Relaxed structures from a DFT study of a Si vacancy near the interface of SiO2 on the polar faces of 4H-SiC

They can include metastable forms and reference structures, such as a clean host or a free molecule. Learned potentials proposed many of the starting structures, and made any amorphous part.

A periodic cell (C91H8O63Si119, charge -2, net moment 2 μB), relaxed in HSE06:
281
Lattice="11.0972 0 0 -0.4268 11.089 0 -0.8096 0.6209 25.9901" pbc="T T T"
C 4.054 4.624 0.521
C 3.161 7.613 0.645
C 7.959 1.037 0.747
C 4.93 1.623 0.662
C 0.964 5.289 0.745
C 6.15 6.851 0.721
C 8.267 9.02 0.717
C 10.845 0.101 0.785
C 1.88 2.371 0.781
C 10.01 3.042 0.809
C 7.028 3.88 0.796
C 9.178 6.056 0.823
C 0.176 8.276 0.823
C 5.3 9.806 0.794
C 2.312 10.55 0.778
Si 2.744 5.84 1.202
Si 3.621 2.886 1.26
Si 5.733 5.117 1.323
Si 7.028 10.316 1.297
Si 1.454 0.651 1.408
Si 6.594 2.166 1.375
Si 0.601 3.569 1.419
Si 8.732 4.31 1.422
Si 7.85 7.309 1.377
Si 4.87 8.075 1.357
Si 1.886 8.806 1.371
Si 9.976 9.486 1.404
Si 4.03 11.031 1.384
Si 9.627 1.354 1.523
Si -0.233 6.571 1.467
C 2.745 5.831 3.137
C 6.588 2.138 3.247
C 3.615 2.887 3.175
C 5.724 5.1 3.211
C 7.872 7.305 3.248
C 4.871 8.06 3.227
C 1.898 8.792 3.245
C 7.03 10.3 3.201
C 1.463 0.656 3.276
C 9.598 1.374 3.344
C 0.61 3.6 3.284
C 8.731 4.343 3.28
C -0.229 6.557 3.308
C 9.994 9.506 3.273
C 4.029 11.023 3.252
Si 2.334 4.115 3.845
Si 4.442 6.329 3.846
Si 6.167 0.416 3.88
Si 3.18 1.167 3.876
Si 0.204 1.885 3.945
Si 8.293 2.62 3.918
Si 5.306 3.375 3.864
Si 10.433 4.834 3.938
Si 7.438 5.579 3.892
Si 1.487 7.058 3.882
Si 9.578 7.788 3.921
Si 6.587 8.557 3.857
Si 3.6 9.293 3.886
Si 0.612 10.012 3.903
Si 8.721 10.737 3.92
C 2.338 4.115 5.742
C 4.446 6.331 5.736
C 6.586 8.55 5.739
C 6.163 0.4 5.757
C 3.18 1.161 5.766
C 0.196 1.886 5.805
C 8.29 2.615 5.77
C 5.308 3.369 5.75
C 10.429 4.838 5.8
C 7.441 5.579 5.768
C 1.481 7.06 5.757
C 9.581 7.794 5.786
C 3.6 9.29 5.767
C 0.616 10.017 5.784
C 8.72 10.737 5.785
Si 1.475 0.658 6.416
Si 9.567 1.383 6.402
Si 6.586 2.124 6.392
Si 3.608 2.885 6.398
Si 0.627 3.625 6.403
Si 5.731 5.102 6.378
Si 2.751 5.837 6.402
Si 7.876 7.3 6.401
Si 4.883 8.053 6.385
Si 1.898 8.78 6.411
Si 10.004 9.513 6.419
Si 7.012 10.26 6.409
Si 4.033 11.012 6.401
Si 8.723 4.351 6.481
Si -0.246 6.561 6.458
C 5.723 5.094 8.245
C 7.748 7.443 8.219
C 1.481 0.664 8.297
C 9.588 1.348 8.26
C 6.542 2.094 8.26
C 3.605 2.876 8.287
C 0.636 3.619 8.263
C 8.682 4.198 8.27
C 2.762 5.824 8.29
C -0.119 6.617 8.266
C 4.872 8.053 8.272
C 1.908 8.809 8.29
C 10.019 9.525 8.29
C 7.011 10.283 8.292
C 4.027 11.008 8.289
Si 10.004 3.101 8.825
Si 7.012 3.831 8.813
Si 7.87 0.921 8.902
Si 4.871 1.636 8.932
Si 1.897 2.403 8.919
Si 4.037 4.602 8.911
Si 1.014 5.356 8.911
Si 6.169 6.809 8.895
Si 3.173 7.559 8.912
Si 0.186 8.27 8.905
Si 8.31 9.04 8.91
Si 5.31 9.773 8.916
Si 2.331 10.517 8.914
Si -0.663 11.248 8.903
C 10.062 3.089 10.689
C 6.968 3.849 10.666
C 9.178 6.176 10.732
C 7.877 0.934 10.815
C 1.91 2.412 10.825
C 4.037 4.611 10.819
C 1.057 5.346 10.822
C 6.16 6.835 10.786
C 3.191 7.572 10.821
C 0.209 8.321 10.796
C 8.297 9.076 10.798
C 5.31 9.788 10.824
C 2.332 10.533 10.805
C -0.663 11.279 10.795
C 4.877 1.651 10.861
Si 8.744 4.407 10.927
Si 7.891 7.322 11.346
Si 1.472 0.682 11.397
Si 9.591 1.441 11.422
Si 6.607 2.181 11.421
Si 0.598 3.628 11.43
Si 5.776 5.093 11.364
Si 2.761 5.844 11.438
Si -0.253 6.584 11.355
Si 4.901 8.062 11.449
Si 1.899 8.809 11.41
Si 10.019 9.551 11.385
Si 7.022 10.296 11.424
Si 3.601 2.905 11.482
Si 4.024 11.005 11.468
C 8.748 4.376 12.704
C 1.477 0.687 13.262
C 5.819 5.091 13.251
C -0.269 6.55 13.284
C 7.896 7.293 13.266
C 1.885 8.808 13.292
C 10.017 9.571 13.26
C 7.02 10.295 13.32
C 9.583 1.466 13.406
C 6.624 2.191 13.357
C 0.566 3.635 13.393
C 2.79 5.867 13.351
C 4.919 8.066 13.4
C 4.023 10.992 13.399
C 3.585 2.93 13.453
Si 7.649 5.452 13.719
Si 8.364 2.912 13.787
Si 10.191 4.811 13.771
Si 9.597 7.819 13.82
Si 6.176 0.449 13.942
Si 3.162 1.159 13.947
Si 5.356 3.426 13.934
Si 4.559 6.305 13.899
Si 1.426 7.08 13.88
Si 6.666 8.538 13.942
Si 0.618 10.053 13.87
Si 8.73 10.793 13.907
Si 0.22 1.888 13.97
Si 2.246 4.205 14.018
Si 3.56 9.226 14.018
C 8.72 4.413 15.045
H 1.286 7.154 15.332
O 4.789 6.168 15.539
O 9.538 7.952 15.459
O 0.673 10.218 15.523
O 8.737 10.53 15.547
O 6.068 0.468 15.569
O 2.951 1.042 15.585
O 0.417 1.663 15.644
O 5.515 3.631 15.575
O 2.003 4.487 15.649
O 6.988 8.581 15.584
O 3.336 8.958 15.65
H 8.7 4.439 16.13
Si 8.49 9.016 16.094
Si 1.524 0.553 16.194
Si 5.189 4.918 16.489
Si 6.211 0.769 17.124
H 10.383 1.745 17.054
Si 2.411 5.142 17.072
O 2.45 6.757 17.094
Si 3.075 8.255 17.093
O 7.437 1.794 17.335
O 3.89 4.58 17.398
O 6.273 5.279 17.633
O 4.878 1.479 17.732
O 8.755 8.959 17.669
O 4.525 8.202 17.799
O 1.219 11.499 17.804
O 10.014 1.56 17.929
O 6.053 10.43 17.857
O 2.076 9.098 18.057
O 1.519 4.604 18.317
Si 8.608 2.167 18.375
O 8.718 3.788 18.51
Si 5.574 9.088 18.624
O 8.947 6.492 18.704
Si 8.39 8.004 18.908
Si 1.48 10.33 18.917
O 6.781 8.091 19.026
Si 4.548 2.232 19.128
Si 5.869 5.05 19.219
O 2.987 2.617 19.279
O 5.473 3.5 19.411
Si 8.687 5.086 19.475
Si 1.885 3.729 19.639
H 4.825 5.952 19.693
O 0.081 10.031 19.663
O 8.188 1.47 19.777
O 4.876 9.571 19.987
O 7.209 5.243 20.113
O 2.521 10.672 20.137
O 0.525 3.031 20.174
O 9.05 8.608 20.24
O 4.963 1.179 20.271
O 9.77 4.862 20.648
Si 4.065 10.781 20.656
Si -1.002 9.691 20.81
O 2.434 4.667 20.873
Si 8.679 1.169 21.278
Si -0.516 3.61 21.284
O 9.25 10.979 21.308
O 9.551 2.463 21.731
O 1.051 6.696 21.769
O -0.251 9 22.067
O 7.351 0.945 22.2
Si 1.659 5.247 22.18
O 4.52 10.7 22.209
O 0.416 4.218 22.48
Si 0.19 7.628 22.775
Si 5.627 11.536 23.068
O 9.971 6.78 23.231
O 2.536 5.491 23.514
O 5.223 1.572 23.843
O 1.145 7.917 24.05
O 8.841 4.447 24.129
O 4.102 3.691 24.242
O 9.752 2.02 24.342
O 5.066 5.988 24.328
O 3.926 8.175 24.293
O 6.661 8.245 24.306
O 6.169 10.647 24.285
O 2.63 1.566 24.383
O 2.371 10.106 24.355
O 8.706 10.37 24.361
O -0.004 11.244 24.355
Si 9.589 5.867 24.507
Si 3.673 5.166 24.635
Si 4.076 2.196 24.776
Si 2.434 8.555 24.796
Si 5.309 7.506 24.853
Si 7.308 9.668 24.861
Si 1.494 11.313 24.934
Si 9.628 11.619 24.922
Si 8.798 3.112 25.084
O -0.099 5.67 25.318
O 7.445 2.136 25.358
O 8.54 6.745 25.377
H 0.985 3.002 25.678
H 6.252 4.491 25.693
H -0.655 8.85 25.719
H 4.46 10.438 25.693

A periodic cell (C91H8O63Si119, charge -2), relaxed in HSE06:
281
Lattice="11.0972 0 0 -0.4268 11.089 0 -0.8096 0.6209 25.9901" pbc="T T T"
C 4.05 4.601 0.53
C 4.927 1.601 0.67
C 6.145 6.826 0.728
C 3.155 7.589 0.65
C 8.26 8.994 0.721
C 10.838 0.076 0.794
C 7.954 1.012 0.755
C 1.873 2.347 0.788
C 10.004 3.018 0.821
C 7.024 3.856 0.81
C 0.959 5.265 0.754
C 9.172 6.031 0.836
C 0.169 8.248 0.831
C 5.296 9.78 0.794
C 2.306 10.524 0.781
Si 2.739 5.817 1.209
Si 3.615 2.862 1.265
Si 5.73 5.094 1.335
Si 7.022 10.289 1.302
Si 1.448 0.625 1.412
Si 6.592 2.141 1.388
Si 0.595 3.546 1.429
Si 8.727 4.286 1.437
Si 7.844 7.283 1.389
Si 4.865 8.05 1.363
Si 1.879 8.78 1.376
Si 9.969 9.458 1.411
Si 4.025 11.005 1.386
Si 9.619 1.33 1.535
Si -0.24 6.544 1.481
C 2.738 5.804 3.141
C 3.609 2.859 3.177
C 5.721 5.075 3.224
C 4.864 8.032 3.23
C 1.89 8.764 3.248
C 7.022 10.27 3.201
C 1.456 0.626 3.278
C 6.587 2.112 3.263
C 0.603 3.574 3.295
C 8.725 4.319 3.299
C -0.237 6.527 3.323
C 7.864 7.275 3.261
C 9.985 9.474 3.279
C 4.023 10.994 3.253
C 9.587 1.349 3.361
Si 2.329 4.089 3.847
Si 6.161 0.382 3.88
Si 3.174 1.137 3.875
Si 0.2 1.855 3.947
Si 8.29 2.603 3.944
Si 5.299 3.349 3.867
Si 7.436 5.554 3.918
Si 4.434 6.303 3.851
Si 1.481 7.03 3.891
Si 9.567 7.756 3.944
Si 6.579 8.526 3.87
Si 3.591 9.262 3.89
Si 0.603 9.981 3.907
Si 8.712 10.702 3.922
Si 10.424 4.808 3.959
C 2.334 4.086 5.741
C 4.438 6.302 5.737
C 6.577 8.513 5.741
C 6.157 0.362 5.754
C 3.173 1.129 5.765
C 0.192 1.851 5.805
C 8.29 2.603 5.82
C 5.3 3.337 5.75
C 10.421 4.804 5.829
C 7.44 5.547 5.802
C 1.474 7.026 5.76
C 9.57 7.752 5.804
C 3.588 9.257 5.77
C 0.605 9.982 5.787
C 8.709 10.697 5.784
Si 1.47 0.619 6.412
Si 9.567 1.333 6.387
Si 6.568 2.082 6.377
Si 3.6 2.853 6.393
Si 0.631 3.59 6.397
Si 5.718 5.077 6.376
Si 2.744 5.809 6.408
Si 4.876 8.024 6.394
Si 1.886 8.743 6.418
Si 9.993 9.464 6.426
Si 7.001 10.213 6.412
Si 4.022 10.974 6.396
Si 8.725 4.347 6.529
Si -0.245 6.531 6.498
Si 7.863 7.275 6.483
C 9.588 1.267 8.238
C 6.519 2.032 8.238
C 5.708 5.068 8.237
C 1.474 0.623 8.292
C 3.6 2.843 8.281
C 0.649 3.575 8.255
C 2.762 5.784 8.295
C -0.143 6.539 8.287
C 7.778 7.338 8.27
C 4.842 8.016 8.279
C 1.881 8.768 8.3
C 10.001 9.459 8.293
C 7.002 10.242 8.293
C 4.011 10.966 8.283
C 8.679 4.117 8.394
Si 10.075 2.955 8.798
Si 6.899 3.75 8.781
Si 7.859 0.861 8.88
Si 4.844 1.587 8.916
Si 1.902 2.36 8.912
Si 4.027 4.576 8.907
Si 1.009 5.337 8.905
Si 6.194 6.811 8.877
Si 3.158 7.527 8.91
Si 0.159 8.185 8.9
Si 8.275 8.935 8.892
Si 5.299 9.733 8.906
Si 2.317 10.47 8.907
Si -0.662 11.167 8.887
Si 8.739 4.381 10.304
C 6.959 3.827 10.63
C 10.058 3.065 10.659
C 7.876 0.899 10.783
C 4.862 1.628 10.838
C 1.904 2.39 10.818
C 4.034 4.593 10.816
C 1.055 5.323 10.834
C 6.15 6.82 10.791
C 3.181 7.554 10.825
C 0.165 8.252 10.809
C 8.296 8.998 10.804
C 5.302 9.77 10.819
C 2.318 10.502 10.801
C -0.664 11.24 10.775
Si 5.775 5.083 11.346
C 9.093 5.828 11.282
Si 1.467 0.661 11.385
Si 9.594 1.413 11.365
Si 6.596 2.158 11.358
Si 0.593 3.612 11.417
Si 2.761 5.832 11.441
Si -0.252 6.522 11.443
Si 7.858 7.266 11.423
Si 4.894 8.051 11.449
Si 1.878 8.777 11.409
Si 10.005 9.518 11.38
Si 7.022 10.258 11.408
Si 3.596 2.892 11.472
Si 4.015 10.986 11.459
C 8.864 4.844 12.525
C 5.833 5.122 13.231
C 1.478 0.708 13.251
C 9.587 1.53 13.321
C 6.649 2.252 13.27
C 7.874 7.374 13.337
C 1.896 8.839 13.292
C 10.015 9.611 13.258
C 7.019 10.338 13.307
C 3.596 2.948 13.446
C 0.57 3.663 13.38
C 2.804 5.888 13.356
C -0.219 6.618 13.367
C 4.922 8.095 13.409
C 4.036 11.026 13.392
Si 8.394 3.031 13.522
Si 7.643 5.549 13.712
Si 10.238 4.895 13.765
Si 6.197 0.508 13.909
Si 3.164 1.182 13.94
Si 0.22 1.918 13.943
Si 5.376 3.459 13.901
Si 4.573 6.33 13.893
Si 1.473 7.127 13.92
Si 9.602 7.877 13.859
Si 0.621 10.079 13.864
Si 8.724 10.852 13.88
Si 2.256 4.228 14.013
Si 6.652 8.608 13.977
Si 3.569 9.262 14.017
C 8.712 4.385 14.861
H 1.372 7.211 15.37
O 6.088 0.567 15.535
O 5.558 3.645 15.544
O 4.812 6.178 15.529
O 9.531 8.029 15.493
O 0.67 10.237 15.517
O 8.741 10.614 15.526
O 2.939 1.068 15.577
O 0.397 1.676 15.618
O 1.997 4.511 15.644
O 6.977 8.686 15.618
O 3.342 8.992 15.649
H 8.639 4.207 15.928
Si 8.488 9.111 16.108
Si 1.512 0.575 16.183
Si 5.208 4.919 16.469
H 10.371 1.76 17.037
Si 6.218 0.829 17.101
Si 2.429 5.156 17.067
O 2.491 6.769 17.109
Si 3.084 8.282 17.091
O 7.444 1.847 17.338
O 3.905 4.567 17.366
O 6.288 5.287 17.614
O 4.884 1.532 17.718
O 8.77 9.051 17.682
O 1.634 0.429 17.794
O 4.536 8.243 17.79
O 6.051 10.48 17.819
O 10.019 1.591 17.922
O 2.074 9.117 18.05
O 1.538 4.627 18.315
Si 8.619 2.207 18.376
O 8.738 3.831 18.491
Si 5.589 9.137 18.598
O 8.963 6.545 18.685
Si 8.405 8.058 18.896
Si 1.484 10.353 18.911
O 6.795 8.137 18.993
Si 4.556 2.269 19.123
Si 5.883 5.082 19.203
O 2.993 2.642 19.282
O 5.478 3.538 19.416
Si 8.705 5.133 19.454
Si 1.891 3.754 19.642
H 4.839 5.994 19.661
O 0.097 10.051 19.679
O 8.201 1.51 19.779
O 4.904 9.617 19.967
O 7.224 5.287 20.09
O 2.538 10.701 20.117
O 0.525 3.059 20.168
O 9.05 8.643 20.242
O 4.978 1.212 20.259
O 9.78 4.897 20.633
Si 4.08 10.814 20.642
Si -0.996 9.716 20.821
O 2.437 4.689 20.877
Si 8.686 1.199 21.282
Si -0.517 3.641 21.278
O 9.264 11.013 21.311
O 9.55 2.5 21.733
O 1.047 6.711 21.776
O -0.264 9.006 22.081
O 7.358 0.962 22.201
Si 1.66 5.264 22.186
O 4.525 10.723 22.196
O 0.414 4.237 22.478
Si 0.175 7.631 22.786
Si 5.636 11.54 23.069
O 9.962 6.772 23.242
O 2.536 5.498 23.521
O 5.231 1.567 23.857
O 8.841 4.428 24.138
O 1.128 7.91 24.063
O 4.076 3.672 24.242
O 9.746 1.997 24.348
O 5.067 5.962 24.337
O 3.919 8.146 24.298
O 6.653 8.225 24.311
O 6.174 10.63 24.27
O 2.631 1.54 24.388
O 2.372 10.085 24.359
O 8.704 10.345 24.367
O -0.008 11.225 24.362
Si 9.584 5.85 24.516
Si 3.668 5.15 24.643
Si 4.073 2.179 24.784
Si 2.429 8.534 24.804
Si 5.304 7.482 24.861
Si 7.303 9.647 24.863
Si 1.492 11.289 24.939
Si 9.624 11.597 24.93
Si 8.795 3.091 25.093
O -0.105 5.652 25.326
O 7.443 2.114 25.367
O 8.53 6.72 25.389
H 0.976 2.981 25.685
H 6.25 4.467 25.707
H -0.663 8.816 25.728
H 4.456 10.411 25.692

A periodic cell (C91H8O63Si119, charge -3, net moment 1 μB), relaxed in HSE06:
281
Lattice="11.0972 0 0 -0.4268 11.089 0 -0.8096 0.6209 25.9901" pbc="T T T"
C 4.056 4.626 0.523
C 3.161 7.615 0.646
C 7.96 1.039 0.749
C 4.933 1.625 0.663
C 0.966 5.291 0.749
C 6.152 6.853 0.723
C 8.268 9.022 0.72
C 10.846 0.102 0.788
C 1.881 2.373 0.783
C 10.012 3.045 0.811
C 7.031 3.883 0.799
C 9.179 6.059 0.828
C 0.176 8.277 0.824
C 5.302 9.807 0.794
C 2.313 10.552 0.778
Si 2.746 5.842 1.209
Si 3.622 2.887 1.266
Si 5.736 5.12 1.333
Si 7.029 10.318 1.305
Si 1.455 0.653 1.414
Si 6.597 2.169 1.382
Si 0.603 3.572 1.426
Si 8.733 4.314 1.433
Si 7.851 7.311 1.389
Si 4.871 8.078 1.364
Si 1.886 8.808 1.376
Si 9.977 9.486 1.414
Si 4.032 11.033 1.389
Si 9.627 1.357 1.53
Si -0.233 6.573 1.476
C 2.747 5.832 3.136
C 6.59 2.142 3.249
C 3.618 2.889 3.175
C 5.727 5.104 3.215
C 4.871 8.062 3.227
C 1.899 8.796 3.244
C 7.031 10.304 3.201
C 1.464 0.657 3.277
C 9.599 1.376 3.348
C 0.612 3.602 3.286
C 8.733 4.347 3.287
C -0.228 6.559 3.313
C 7.872 7.308 3.253
C 9.993 9.506 3.278
C 4.031 11.026 3.252
Si 6.169 0.419 3.886
Si 3.181 1.168 3.881
Si 8.295 2.624 3.929
Si 5.308 3.379 3.871
Si 2.336 4.117 3.851
Si 7.441 5.586 3.911
Si 4.444 6.332 3.854
Si 1.49 7.061 3.889
Si 9.575 7.787 3.944
Si 6.587 8.56 3.87
Si 3.601 9.294 3.892
Si 0.612 10.012 3.91
Si 8.721 10.738 3.928
Si 0.205 1.886 3.95
Si 10.435 4.838 3.95
C 2.341 4.116 5.742
C 4.451 6.333 5.737
C 6.586 8.553 5.736
C 6.164 0.405 5.759
C 3.18 1.163 5.767
C 0.197 1.885 5.806
C 8.294 2.62 5.778
C 5.31 3.371 5.752
C 10.435 4.838 5.806
C 7.446 5.583 5.78
C 1.488 7.06 5.752
C 9.58 7.789 5.801
C 3.599 9.294 5.767
C 0.615 10.017 5.786
C 8.72 10.737 5.788
Si 1.474 0.655 6.419
Si 9.568 1.381 6.407
Si 6.588 2.127 6.397
Si 3.611 2.887 6.4
Si 0.63 3.625 6.407
Si 5.739 5.108 6.386
Si 2.756 5.841 6.407
Si 4.887 8.058 6.393
Si 1.898 8.777 6.415
Si 10.001 9.503 6.429
Si 7.009 10.257 6.417
Si 4.034 11.013 6.403
Si 8.73 4.362 6.498
Si -0.238 6.559 6.49
Si 7.873 7.305 6.477
C 5.733 5.101 8.247
C 1.48 0.66 8.298
C 9.594 1.34 8.262
C 6.543 2.104 8.262
C 3.61 2.876 8.288
C 0.646 3.613 8.263
C 8.697 4.183 8.286
C 2.782 5.816 8.29
C -0.098 6.594 8.271
C 7.767 7.408 8.256
C 4.849 8.057 8.275
C 1.9 8.812 8.292
C 10.009 9.511 8.292
C 7.008 10.299 8.295
C 4.025 11.012 8.289
Si 10.016 3.091 8.823
Si 7.017 3.842 8.811
Si 7.869 0.922 8.896
Si 4.875 1.637 8.927
Si 1.901 2.399 8.914
Si 4.053 4.606 8.905
Si 1.026 5.364 8.894
Si 6.197 6.841 8.869
Si 3.167 7.559 8.903
Si 0.178 8.24 8.888
Si 8.279 8.996 8.884
Si 5.309 9.771 8.906
Si 2.33 10.512 8.909
Si -0.667 11.228 8.898
C 10.068 3.081 10.69
C 6.966 3.847 10.667
C 7.876 0.934 10.814
C 1.913 2.406 10.824
C 4.039 4.608 10.817
C 1.063 5.339 10.818
C 9.171 6.164 10.764
C 6.151 6.837 10.781
C 3.186 7.569 10.819
C 0.205 8.314 10.791
C 8.291 9.074 10.792
C 5.307 9.787 10.821
C 2.331 10.529 10.804
C -0.663 11.271 10.794
C 4.878 1.648 10.86
Si 8.745 4.397 10.911
Si -0.247 6.577 11.34
Si 7.879 7.323 11.327
Si 1.471 0.676 11.391
Si 9.593 1.434 11.415
Si 6.607 2.18 11.413
Si 0.602 3.625 11.421
Si 5.776 5.098 11.354
Si 2.761 5.84 11.429
Si 4.898 8.058 11.438
Si 1.894 8.803 11.401
Si 10.012 9.541 11.371
Si 7.022 10.291 11.414
Si 3.603 2.903 11.474
Si 4.023 11.001 11.46
C 8.748 4.369 12.696
C 5.818 5.089 13.249
C 1.476 0.683 13.262
C 2.79 5.863 13.35
C -0.27 6.545 13.28
C 7.893 7.29 13.262
C 1.883 8.804 13.29
C 10.015 9.566 13.255
C 7.017 10.292 13.318
C 9.583 1.462 13.405
C 6.623 2.188 13.356
C 0.567 3.631 13.393
C 4.916 8.064 13.4
C 4.022 10.989 13.398
C 3.585 2.927 13.452
Si 7.65 5.449 13.708
Si 8.364 2.908 13.78
Si 10.19 4.807 13.762
Si 9.595 7.814 13.809
Si 6.176 0.445 13.935
Si 3.161 1.156 13.942
Si 5.355 3.424 13.926
Si 4.559 6.303 13.892
Si 1.423 7.075 13.874
Si 6.664 8.534 13.935
Si 0.615 10.047 13.863
Si 8.729 10.788 13.899
Si 0.218 1.884 13.964
Si 2.247 4.201 14.011
Si 3.558 9.224 14.01
C 8.72 4.409 15.038
H 1.286 7.149 15.327
O 4.784 6.166 15.539
O 9.538 7.946 15.454
O 0.672 10.212 15.522
O 8.737 10.527 15.544
O 6.067 0.465 15.567
O 2.951 1.039 15.584
O 0.413 1.657 15.646
O 5.511 3.626 15.575
O 6.986 8.579 15.584
O 2.01 4.48 15.651
O 3.335 8.959 15.65
H 8.7 4.437 16.124
Si 8.49 9.011 16.083
Si 1.524 0.548 16.185
Si 5.189 4.915 16.481
H 10.381 1.733 17.038
Si 6.21 0.77 17.117
Si 2.416 5.14 17.068
O 2.453 6.754 17.101
Si 3.076 8.254 17.086
O 7.434 1.795 17.338
O 3.895 4.581 17.404
O 6.275 5.275 17.629
O 4.878 1.482 17.731
O 8.756 8.956 17.662
O 4.525 8.202 17.799
O 1.22 11.495 17.8
O 10.016 1.565 17.92
O 6.05 10.435 17.861
O 2.079 9.093 18.061
O 1.523 4.605 18.317
Si 8.61 2.167 18.37
O 8.719 3.787 18.514
Si 5.573 9.089 18.621
O 8.947 6.493 18.707
Si 8.391 8.006 18.901
Si 1.483 10.329 18.912
O 6.781 8.094 19.025
Si 4.548 2.232 19.126
Si 5.868 5.049 19.212
O 2.987 2.616 19.284
O 5.472 3.5 19.416
Si 8.685 5.086 19.476
Si 1.887 3.732 19.639
H 4.826 5.953 19.689
O 0.085 10.031 19.664
O 8.197 1.468 19.774
O 4.876 9.569 19.987
O 7.205 5.244 20.11
O 2.523 10.673 20.135
O 0.524 3.035 20.173
O 9.05 8.611 20.234
O 4.965 1.178 20.268
O 9.767 4.862 20.651
Si 4.067 10.78 20.655
Si -1 9.69 20.809
O 2.435 4.667 20.875
Si 8.681 1.168 21.277
Si -0.516 3.611 21.285
O 9.254 10.979 21.307
O 9.553 2.463 21.729
O 1.049 6.692 21.77
O -0.252 8.995 22.065
O 7.351 0.946 22.194
Si 1.661 5.247 22.185
O 4.523 10.701 22.207
O 0.418 4.216 22.48
Si 0.19 7.625 22.78
Si 5.628 11.538 23.069
O 9.97 6.779 23.234
O 2.539 5.49 23.515
O 5.223 1.577 23.838
O 1.149 7.917 24.047
O 8.846 4.447 24.128
O 4.103 3.693 24.24
O 9.751 2.02 24.344
O 5.066 5.992 24.326
O 3.927 8.178 24.293
O 6.66 8.25 24.306
O 6.173 10.65 24.282
O 2.635 1.565 24.38
O 2.367 10.107 24.352
O 8.706 10.373 24.361
O -0.004 11.25 24.355
Si 9.588 5.867 24.514
Si 3.676 5.167 24.642
Si 4.079 2.199 24.781
Si 2.435 8.558 24.802
Si 5.309 7.509 24.86
Si 7.309 9.671 24.868
Si 1.495 11.316 24.939
Si 9.629 11.621 24.929
Si 8.799 3.114 25.09
O -0.098 5.677 25.32
O 7.445 2.14 25.358
O 8.534 6.742 25.378
H 0.986 3.005 25.68
H 6.256 4.495 25.697
H -0.657 8.851 25.721
H 4.462 10.439 25.693
